Relaxed crystal structures

HfCoSb (F-43m), relaxed in r2SCAN+rVV10:
{"group": "F-43m", "cell": {"a": 6.009}, "sites": [["Hf", "4a", 0, 0, 0], ["Co", "4c", 0.25, 0.25, 0.25], ["Sb", "4b", 0.5, 0.5, 0.5]]}

HfRhSb (F-43m), relaxed in r2SCAN+rVV10:
{"group": "F-43m", "cell": {"a": 6.245}, "sites": [["Hf", "4a", 0, 0, 0], ["Rh", "4c", 0.25, 0.25, 0.25], ["Sb", "4b", 0.5, 0.5, 0.5]]}
